Relaxed surfaces of SiSe2 (P21/c)

Miller indices refer to the conventional cell with roughly a = 6.9 Å, b = 16.6 Å, c = 12.7 Å, beta = 91.0°. A slab's termination, or an adsorbate's site, needn't be the most stable one. Unless it was free, the lattice is the bulk crystal's, which may come from another functional.

A (001) slab (32 Se and 16 Si atoms), relaxed in r2SCAN:
48
Lattice="6.9431 0 0 0 16.6185 0 0 0 23.9238" pbc="T T F"
Se 0.746 2.92 6.903
Se 4.209 2.862 6.903
Se 5.538 6.499 7.13
Se 2.072 15.973 7.189
Se 4.665 10.095 7.435
Se 1.18 12.394 7.471
Se 1.142 8.811 8.346
Si 5.949 2.603 8.36
Si 2.478 3.209 8.368
Si 5.845 8.374 8.398
Se 4.611 13.659 8.384
Si 2.37 14.096 8.453
Si 4.712 5.786 9.142
Si 1.249 0.063 9.202
Se 5.949 0.497 9.247
Se 2.472 5.342 9.192
Si 1.128 10.925 9.211
Si 4.611 11.529 9.204
Se 5.892 4.065 10.102
Se 2.419 1.797 10.156
Se 5.02 7.66 10.412
Se 1.558 14.81 10.474
Se 2.87 11.206 10.663
Se 6.331 11.224 10.675
Se 0.612 5.394 13.249
Se 4.073 5.413 13.261
Se 5.385 1.808 13.45
Se 1.923 8.959 13.512
Se 1.051 12.553 13.822
Se 4.524 14.822 13.768
Si 2.332 5.089 14.72
Si 5.815 5.693 14.713
Se 4.471 11.277 14.732
Se 0.994 16.122 14.677
Si 5.694 16.555 14.722
Si 2.231 10.832 14.782
Si 4.573 2.522 15.47
Se 2.333 2.96 15.54
Si 1.098 8.245 15.526
Se 5.801 7.807 15.578
Si 4.465 13.41 15.555
Si 0.994 14.015 15.564
Se 5.763 4.225 16.453
Se 2.278 6.524 16.489
Se 4.871 0.646 16.735
Se 1.405 10.119 16.794
Se 6.197 13.698 17.021
Se 2.734 13.757 17.02
